Relaxed point defects in AgTcO3 (R-3c)

Each is one defect in a periodic cell, named by the atoms that it adds and removes. Nearby atoms may have rearranged, and its site needn't be the most stable one. Unless it was free, the lattice is the bulk crystal's, which may come from another functional.

One O vacancy (Ag16O47Tc16, net moment 0.2 μB), relaxed in r2SCAN:
79
Lattice="-5.3984 9.3598 0.0388 -10.805 -0.0048 0.0388 -0.0431 -24.9474 8.8947" pbc="T T T"
O -11.076 1.632 1.045
O -3.912 -0.518 1.131
O -3.902 3.597 1.118
O -6.596 4.137 1.132
O -13.972 6.21 1.118
Ag -10.758 6.247 1.144
Ag -5.512 6.249 1.13
O -8.322 6.285 1.092
O -6.584 -1.049 1.186
O -11.999 -0.944 1.234
O -9.237 -0.461 1.196
Ag -13.49 1.543 1.176
O -5.75 1.523 1.211
O -9.294 3.712 1.214
O -12.013 4.284 1.238
Ag -8.082 1.509 1.311
Tc -8.147 -1.709 2.141
Tc -2.724 -1.544 2.245
Tc -10.801 -6.23 2.269
Tc -10.809 3.118 2.269
O -4.169 -7.412 3.303
O -6.913 -6.856 3.295
Ag -2.725 -4.633 3.315
O -6.925 -2.624 3.337
O -4.227 -2.165 3.28
O -7.919 -9.401 3.42
O -9.638 -7.273 3.392
O -12.324 -6.714 3.413
Ag -8.104 -4.724 3.392
O -10.488 -4.647 3.363
O -12.31 -2.583 3.387
O -9.594 -2.031 3.386
Ag -10.84 -0.008 3.388
Ag -5.838 0.017 3.35
O -5.142 -4.757 3.474
Tc -5.419 -12.47 4.469
Tc -8.136 -7.805 4.474
Tc -5.406 -3.116 4.472
Tc -13.557 -7.637 4.61
O -11.135 -10.8 5.437
Ag -2.7 -10.804 5.365
O -8.346 -6.185 5.544
Ag -5.388 -15.572 5.572
Ag -0.13 -15.563 5.581
O -8.587 -15.513 5.57
O -6.636 -13.528 5.571
O -3.923 -12.973 5.581
O -9.34 -12.891 5.626
Ag -8.115 -10.883 5.586
O -5.717 -10.909 5.586
O -14.682 -8.851 5.617
O -12.023 -8.276 5.596
O -6.617 -8.327 5.575
O -12.026 -13.404 5.669
O -9.327 -8.747 5.663
Tc -0.039 -18.709 6.673
Tc -13.536 -14.019 6.733
Tc -8.123 -13.984 6.732
Tc -10.818 -9.354 6.724
O -4.249 -19.826 7.714
O -6.936 -19.315 7.733
O -4.239 -14.634 7.741
O -2.337 -21.856 7.827
Ag -5.477 -21.837 7.808
O -9.643 -19.743 7.82
O -1.56 -19.208 7.787
Ag -8.14 -17.192 7.839
O -10.533 -17.142 7.813
Ag -2.732 -17.129 7.771
O -6.977 -15.179 7.759
O -12.331 -15.065 7.848
O -7.917 -21.872 7.867
O -5.168 -17.22 7.892
O -9.639 -14.5 7.858
Ag -16.186 -12.48 7.856
Tc -5.43 -24.935 8.911
Tc -8.141 -20.279 8.915
Tc -2.736 -20.316 8.886
Tc -5.447 -15.58 8.917
